Relaxed surfaces of GaAlO3 (R3c)

Miller indices refer to the conventional cell with roughly a = 4.9 Å, c = 13.2 Å. A slab's termination, or an adsorbate's site, needn't be the most stable one. Unless it was free, the lattice is the bulk crystal's, which may come from another functional.

A (0001) slab (6 Al, 6 Ga and 18 O atoms), relaxed in r2SCAN with the first 12 atoms held:
30
Lattice="4.8733 0 0 -2.4366 4.2204 0 0 0 26.5732" pbc="T T F"
Al 0 0 10.812
Ga 0 2.814 11.365
O 1.483 0.076 12.105
O 4.066 1.247 12.105
O 1.76 2.898 12.105
Al 2.437 1.407 13.01
Ga 0 0 13.563
O 3.113 0.084 14.303
O 0.953 1.482 14.303
O 3.244 2.654 14.303
Al 0 2.814 15.208
Ga 2.437 1.407 15.761
Ga 0 0 7.6
O 1.762 0.002 7.743
O 3.99 1.525 7.743
O 1.558 2.693 7.743
Al 0 2.814 8.671
Ga 2.437 1.407 8.93
O 0.701 1.48 9.934
O -1.505 2.873 9.934
O 0.804 4.087 9.934
O -0.697 1.472 16.581
O 1.511 2.881 16.581
O -0.813 4.088 16.581
Al 0 0 17.592
Ga 0 2.814 17.927
O 0.753 1.31 18.775
O -1.679 2.913 18.775
O 0.925 4.218 18.775
Al 2.437 1.407 18.907

A (11-20) slab (10 Al, 10 Ga and 30 O atoms), relaxed in r2SCAN:
50
Lattice="5.2188 0 0 0.6682 7.109 0 0 0 25.5929" pbc="T T F"
O 0.258 1.61 6.937
O 3.726 4.237 7.182
O 2.483 6.398 7.3
Ga 4.29 2.602 7.816
Al 1.546 0.986 7.94
Ga 4.237 6.058 7.934
Al 2.145 4.656 8.031
O 1.98 2.885 8.527
O 3.425 0.78 8.595
O 0.526 5.269 8.775
O 3.13 5.264 9.515
O 0.796 0.709 9.592
O 4.659 2.894 9.691
Al 4.249 1.102 10.304
Ga 1.38 2.574 10.309
Al 4.609 4.616 10.389
Ga 1.684 6.129 10.407
O 4.975 6.449 11.009
O 1.143 4.296 11.154
O 2.782 1.714 11.278
O 0.176 1.72 11.846
O 3.759 4.284 12.015
O 2.373 6.448 12.148
Al 1.657 1.09 12.779
Ga 3.987 2.561 12.798
Al 1.991 4.645 12.814
Ga 4.321 6.115 12.795
O 2.039 2.893 13.445
O 3.425 0.729 13.578
O 0.51 5.274 13.747
O 3.116 5.268 14.315
O 0.809 0.742 14.439
O 4.641 2.894 14.584
Al 4.275 1.061 15.204
Ga 1.35 2.575 15.186
Al 4.583 4.657 15.289
Ga 1.714 6.128 15.284
O 4.993 6.449 15.901
O 1.13 4.264 16.001
O 2.796 1.709 16.078
O 0.192 1.714 16.818
O 3.759 4.334 16.998
O 2.314 6.44 17.065
Al 1.811 1.102 17.561
Ga 3.903 2.504 17.659
Al 1.88 4.54 17.653
Ga 4.624 6.157 17.777
O 2.148 2.844 18.293
O 3.392 0.682 18.411
O 0.592 5.164 18.656

A (01-12) slab (6 Al, 6 Ga and 18 O atoms), relaxed in r2SCAN with the first 10 atoms held:
30
Lattice="4.8733 0 0 0 5.2188 0 0 0 23.213" pbc="T T F"
O 3.244 1.161 10.525
O 4.066 3.771 10.525
Al 0 2.009 10.878
Al 2.437 4.619 10.878
O 0.953 0.53 11.511
O 1.483 3.139 11.511
Ga 2.437 1.717 12.361
Ga 0 4.326 12.361
O 4.197 2.385 12.689
O 3.113 4.995 12.689
O 1.592 0.729 7.036
O 0.845 3.339 7.036
Al 0.15 1.696 7.444
Al 2.287 4.305 7.444
O 3.903 0.202 7.866
O 3.407 2.811 7.866
Ga 2.461 1.382 8.737
Ga 4.849 3.991 8.737
O 0.686 2.005 9.199
O 1.751 4.615 9.199
O 1.616 1.496 14.058
O 0.821 4.105 14.058
Al 4.841 2.331 14.446
Al 2.469 4.94 14.446
O 3.938 0.833 15.154
O 3.372 3.443 15.154
Ga 2.282 1.999 15.833
Ga 0.155 4.608 15.833
O 1.771 0.204 16.236
O 0.665 2.813 16.236

A (10-14) slab (16 Al, 16 Ga and 48 O atoms), relaxed in r2SCAN with the first 36 atoms held:
80
Lattice="7.1403 0 0 0 9.7465 0 0 0 24.3318" pbc="T T F"
O 6.877 1.76 10.429
O 3.307 3.113 10.429
O 6.877 6.634 10.429
O 3.307 7.986 10.429
Al 1.469 2.437 10.633
Al 5.039 2.437 10.633
Al 1.469 7.31 10.633
Al 5.039 7.31 10.633
Ga 2.918 0 11.064
Ga 6.488 0 11.064
Ga 2.918 4.873 11.064
Ga 6.488 4.873 11.064
O 4.608 0.807 11.445
O 1.038 4.066 11.445
O 4.608 5.68 11.445
O 1.038 8.939 11.445
O 1.961 1.483 12.166
O 5.531 3.39 12.166
O 1.961 6.357 12.166
O 5.531 8.263 12.166
O 6.633 0.676 13.026
O 3.063 4.197 13.026
O 6.633 5.55 13.026
O 3.063 9.07 13.026
Al 1.224 0 13.231
Al 4.795 0 13.231
Al 1.224 4.873 13.231
Al 4.795 4.873 13.231
Ga 2.674 2.437 13.662
Ga 6.244 2.437 13.662
Ga 2.674 7.31 13.662
Ga 6.244 7.31 13.662
O 4.364 1.63 14.043
O 0.793 3.244 14.043
O 4.364 6.503 14.043
O 0.793 8.117 14.043
O 2.289 1.33 7.018
O 5.859 3.543 7.018
O 0.365 5.766 7.562
O 3.935 8.853 7.562
O 6.865 0.621 7.743
O 3.295 4.252 7.743
Al 1.46 0.224 8.05
Al 5.031 4.649 8.05
Al 5.227 0.056 8.212
Ga 3.081 2.387 8.226
Ga 6.651 2.486 8.226
Al 1.657 4.818 8.212
Ga 6.818 7.113 8.52
Ga 3.248 7.507 8.52
O 4.915 6.426 8.573
O 1.344 8.194 8.573
O 4.747 1.647 8.83
O 1.177 3.226 8.83
O 2.254 5.939 9.513
O 5.824 8.68 9.513
O 2.144 0.911 9.599
O 5.714 3.962 9.599
O 1.778 5.802 14.685
O 5.348 8.817 14.685
O 1.716 1.046 14.777
O 5.286 3.827 14.777
O 6.476 6.651 15.589
O 2.906 7.968 15.589
O 6.332 1.665 15.802
Al 4.463 2.297 15.757
Al 0.893 2.576 15.757
O 2.762 3.208 15.802
Al 1.061 7.298 15.989
Al 4.631 7.322 15.989
Ga 6.089 4.946 16.228
Ga 2.518 9.674 16.228
Ga 2.537 5.05 16.378
Ga 6.107 9.569 16.378
O 4.363 5.58 16.648
O 0.793 9.04 16.648
O 3.869 0.988 16.734
O 0.299 3.885 16.734
O 1.59 6.253 17.281
O 5.16 8.367 17.281
